Relaxed crystal structures

Sr2ZrSiO6 (Fm-3m), relaxed in r2SCAN:
{"group": "Fm-3m", "cell": {"a": 7.766}, "sites": [["Sr", "8c", 0.25, 0.25, 0.25], ["Zr", "4a", 0, 0, 0], ["Si", "4b", 0.5, 0.5, 0.5], ["O", "24e", 0.2676, 0, 0]]}

Sr3ZrF10 (Cmcm), relaxed in r2SCAN:
{"group": "Cmcm", "cell": {"a": 10.433, "b": 12.666, "c": 5.855}, "sites": [["Sr", "8g", 0.2162, 0.6089, 0.25], ["Sr", "4c", 0, 0.8917, 0.25], ["Zr", "4c", 0, 0.3177, 0.25], ["F", "16h", 0.1222, 0.2247, 0.0303], ["F", "8f", 0, 0.3988, 0.9514], ["F", "8g", 0.1694, 0.4075, 0.25], ["F", "8e", 0.1366, 0, 0]]}

NaSr2AsF10 (Cmcm), relaxed in r2SCAN:
{"group": "Cmcm", "cell": {"a": 10.291, "b": 12.488, "c": 5.526}, "sites": [["Sr", "8g", 0.2251, 0.6104, 0.25], ["Na", "4c", 0, 0.9142, 0.25], ["As", "4c", 0, 0.3155, 0.25], ["F", "16h", 0.1111, 0.2329, 0.0411], ["F", "8f", 0, 0.3972, 0.9709], ["F", "8g", 0.1612, 0.3963, 0.25], ["F", "8e", 0.1433, 0, 0]]}

Sr3ZrSi2O9 (P21/c), relaxed in r2SCAN:
{"group": "P2_1/c", "cell": {"a": 7.568, "b": 10.937, "c": 11.1, "beta": 110.59}, "sites": [["Sr", "4e", 0.5447, 0.0814, 0.8405], ["Sr", "4e", 0.0367, 0.091, 0.8265], ["Sr", "4e", 0.3413, 0.1174, 0.4263], ["Zr", "4e", 0.8477, 0.1083, 0.4391], ["Si", "4e", 0.2323, 0.2014, 0.1363], ["Si", "4e", 0.6589, 0.1896, 0.1301], ["O", "4e", 0.7741, 0.2376, 0.2751], ["O", "4e", 0.2626, 0.2808, 0.2648], ["O", "4e", 0.199, 0.0593, 0.1626], ["O", "4e", 0.0793, 0.2556, 1.0052], ["O", "4e", 0.4303, 0.2097, 0.1024], ["O", "4e", 0.6899, 0.2746, 1.0196], ["O", "4e", 0.6897, 0.0483, 0.1028], ["O", "4e", 0.0414, -0.0041, 0.3936], ["O", "4e", 0.6107, 0.0125, 0.3776]]}

Sr2ZrTiO6 (P21/c), relaxed in r2SCAN:
{"group": "P2_1/n", "cell": {"a": 5.683, "b": 5.672, "c": 8.007, "beta": 90.11}, "sites": [["Sr", "4e", 0.9965, 0.0144, 0.2505], ["Zr", "2c", 0, 0.5, 0], ["Ti", "2b", 0.5, 0, 0], ["O", "4e", 0.0553, 0.4936, 0.2576], ["O", "4e", 0.7221, 0.2632, 0.0289], ["O", "4e", 0.238, 0.2228, 0.9711]]}

Sr2HfZrO6 (P21/c), relaxed in r2SCAN:
{"group": "P2_1/n", "cell": {"a": 5.781, "b": 5.819, "c": 8.187, "beta": 90.01}, "sites": [["Sr", "4e", 0.9938, 0.0284, 0.25], ["Zr", "2c", 0, 0.5, 0], ["Hf", "2b", 0.5, 0, 0], ["O", "4e", 0.072, 0.4831, 0.251], ["O", "4e", 0.715, 0.2829, 0.038], ["O", "4e", 0.2171, 0.2153, 0.9621]]}
